Relaxed structures: Ta4MoSSe9

Biaxial strain was applied to Ta4MoSSe9 in the (0001) plane. Positive strain is tensile. Indices refer to the conventional cell of the ordered crystal (R3m). The atoms and the rest of the lattice relaxed, so that the only stress is the imposed one.

Ta4MoSSe9 (R3m), relaxed in rVV10:
{"group": "R3m", "cell": {"a": 3.459, "c": 96.543}, "sites": [["Mo", "3a", 0, 0, 0.599], ["S", "3a", 0, 0, 0.1154], ["Se", "3a", 0, 0, 0.149], ["Se", "3a", 0, 0, 0.3148], ["Se", "3a", 0, 0, 0.3501], ["Se", "3a", 0, 0, 0.5148], ["Se", "3a", 0, 0, 0.5501], ["Se", "3a", 0, 0, 0.7156], ["Se", "3a", 0, 0, 0.7509], ["Se", "3a", 0, 0, 0.9153], ["Se", "3a", 0, 0, 0.9494], ["Ta", "3a", 0, 0, 0.1991], ["Ta", "3a", 0, 0, 0.3999], ["Ta", "3a", 0, 0, 0.7978], ["Ta", "3a", 0, 0, 0.9991]]}

Ta4MoSSe9 (R3m), -1.2% biaxial strain in the (0001) plane, relaxed in r2SCAN+rVV10:
{"group": "R3m", "cell": {"a": 3.372, "c": 96.773}, "sites": [["Mo", "3a", 0, 0, 0.599], ["S", "3a", 0, 0, 0.1156], ["Se", "3a", 0, 0, 0.1488], ["Se", "3a", 0, 0, 0.3151], ["Se", "3a", 0, 0, 0.35], ["Se", "3a", 0, 0, 0.515], ["Se", "3a", 0, 0, 0.5498], ["Se", "3a", 0, 0, 0.7158], ["Se", "3a", 0, 0, 0.7506], ["Se", "3a", 0, 0, 0.9155], ["Se", "3a", 0, 0, 0.9492], ["Ta", "3a", 0, 0, 0.1991], ["Ta", "3a", 0, 0, 0.3999], ["Ta", "3a", 0, 0, 0.7978], ["Ta", "3a", 0, 0, 0.9992]]}

Ta4MoSSe9 (R3m), -1.2% biaxial strain in the (0001) plane, relaxed in rVV10:
{"group": "R3m", "cell": {"a": 3.418, "c": 97.117}, "sites": [["Mo", "3a", 0, 0, 0.599], ["S", "3a", 0, 0, 0.1154], ["Se", "3a", 0, 0, 0.149], ["Se", "3a", 0, 0, 0.3148], ["Se", "3a", 0, 0, 0.3502], ["Se", "3a", 0, 0, 0.5147], ["Se", "3a", 0, 0, 0.5501], ["Se", "3a", 0, 0, 0.7155], ["Se", "3a", 0, 0, 0.7509], ["Se", "3a", 0, 0, 0.9152], ["Se", "3a", 0, 0, 0.9495], ["Ta", "3a", 0, 0, 0.1991], ["Ta", "3a", 0, 0, 0.3999], ["Ta", "3a", 0, 0, 0.7978], ["Ta", "3a", 0, 0, 0.9992]]}

Ta4MoSSe9 (R3m), +1.2% biaxial strain in the (0001) plane, relaxed in r2SCAN+rVV10:
{"group": "R3m", "cell": {"a": 3.454, "c": 95.885}, "sites": [["Mo", "3a", 0, 0, 0.599], ["S", "3a", 0, 0, 0.1157], ["Se", "3a", 0, 0, 0.1488], ["Se", "3a", 0, 0, 0.3151], ["Se", "3a", 0, 0, 0.3497], ["Se", "3a", 0, 0, 0.5152], ["Se", "3a", 0, 0, 0.5498], ["Se", "3a", 0, 0, 0.7158], ["Se", "3a", 0, 0, 0.7505], ["Se", "3a", 0, 0, 0.9156], ["Se", "3a", 0, 0, 0.9491], ["Ta", "3a", 0, 0, 0.1991], ["Ta", "3a", 0, 0, 0.3998], ["Ta", "3a", 0, 0, 0.7979], ["Ta", "3a", 0, 0, 0.9991]]}

Ta4MoSSe9 (R3m), +1.2% biaxial strain in the (0001) plane, relaxed in rVV10:
{"group": "R3m", "cell": {"a": 3.501, "c": 96.032}, "sites": [["Mo", "3a", 0, 0, 0.599], ["S", "3a", 0, 0, 0.1155], ["Se", "3a", 0, 0, 0.149], ["Se", "3a", 0, 0, 0.3148], ["Se", "3a", 0, 0, 0.35], ["Se", "3a", 0, 0, 0.5149], ["Se", "3a", 0, 0, 0.5501], ["Se", "3a", 0, 0, 0.7156], ["Se", "3a", 0, 0, 0.7508], ["Se", "3a", 0, 0, 0.9153], ["Se", "3a", 0, 0, 0.9494], ["Ta", "3a", 0, 0, 0.1991], ["Ta", "3a", 0, 0, 0.3999], ["Ta", "3a", 0, 0, 0.7978], ["Ta", "3a", 0, 0, 0.9991]]}

Ta4MoSSe9 (R3m), +2.4% biaxial strain in the (0001) plane, relaxed in r2SCAN+rVV10:
{"group": "R3m", "cell": {"a": 3.495, "c": 95.407}, "sites": [["Mo", "3a", 0, 0, 0.599], ["S", "3a", 0, 0, 0.1158], ["Se", "3a", 0, 0, 0.1488], ["Se", "3a", 0, 0, 0.3151], ["Se", "3a", 0, 0, 0.3496], ["Se", "3a", 0, 0, 0.5153], ["Se", "3a", 0, 0, 0.5498], ["Se", "3a", 0, 0, 0.7159], ["Se", "3a", 0, 0, 0.7504], ["Se", "3a", 0, 0, 0.9156], ["Se", "3a", 0, 0, 0.9491], ["Ta", "3a", 0, 0, 0.1992], ["Ta", "3a", 0, 0, 0.3998], ["Ta", "3a", 0, 0, 0.7979], ["Ta", "3a", 0, 0, 0.9991]]}

Ta4MoSSe9 (R3m), +2.4% biaxial strain in the (0001) plane, relaxed in rVV10:
{"group": "R3m", "cell": {"a": 3.542, "c": 95.445}, "sites": [["Mo", "3a", 0, 0, 0.5991], ["S", "3a", 0, 0, 0.1156], ["Se", "3a", 0, 0, 0.149], ["Se", "3a", 0, 0, 0.3148], ["Se", "3a", 0, 0, 0.3499], ["Se", "3a", 0, 0, 0.5149], ["Se", "3a", 0, 0, 0.5501], ["Se", "3a", 0, 0, 0.7156], ["Se", "3a", 0, 0, 0.7507], ["Se", "3a", 0, 0, 0.9154], ["Se", "3a", 0, 0, 0.9494], ["Ta", "3a", 0, 0, 0.1992], ["Ta", "3a", 0, 0, 0.3998], ["Ta", "3a", 0, 0, 0.7978], ["Ta", "3a", 0, 0, 0.9991]]}

Ta4MoSSe9 (R3m), +2.4% biaxial strain in the (0001) plane, other dimensions held, relaxed in r2SCAN+rVV10:
{"group": "R3m", "cell": {"a": 3.495, "c": 96.319}, "sites": [["Mo", "3a", 0, 0, 0.599], ["S", "3a", 0, 0, 0.1159], ["Se", "3a", 0, 0, 0.1486], ["Se", "3a", 0, 0, 0.3153], ["Se", "3a", 0, 0, 0.3495], ["Se", "3a", 0, 0, 0.5154], ["Se", "3a", 0, 0, 0.5497], ["Se", "3a", 0, 0, 0.716], ["Se", "3a", 0, 0, 0.7502], ["Se", "3a", 0, 0, 0.9158], ["Se", "3a", 0, 0, 0.949], ["Ta", "3a", 0, 0, 0.1992], ["Ta", "3a", 0, 0, 0.3998], ["Ta", "3a", 0, 0, 0.7979], ["Ta", "3a", 0, 0, 0.9991]]}

Ta4MoSSe9 (R3m), +2.4% biaxial strain in the (0001) plane, other dimensions held, relaxed in rVV10:
{"group": "R3m", "cell": {"a": 3.542, "c": 96.565}, "sites": [["Mo", "3a", 0, 0, 0.5991], ["S", "3a", 0, 0, 0.1157], ["Se", "3a", 0, 0, 0.1488], ["Se", "3a", 0, 0, 0.315], ["Se", "3a", 0, 0, 0.3497], ["Se", "3a", 0, 0, 0.5151], ["Se", "3a", 0, 0, 0.5499], ["Se", "3a", 0, 0, 0.7158], ["Se", "3a", 0, 0, 0.7505], ["Se", "3a", 0, 0, 0.9155], ["Se", "3a", 0, 0, 0.9492], ["Ta", "3a", 0, 0, 0.1992], ["Ta", "3a", 0, 0, 0.3999], ["Ta", "3a", 0, 0, 0.7978], ["Ta", "3a", 0, 0, 0.999]]}
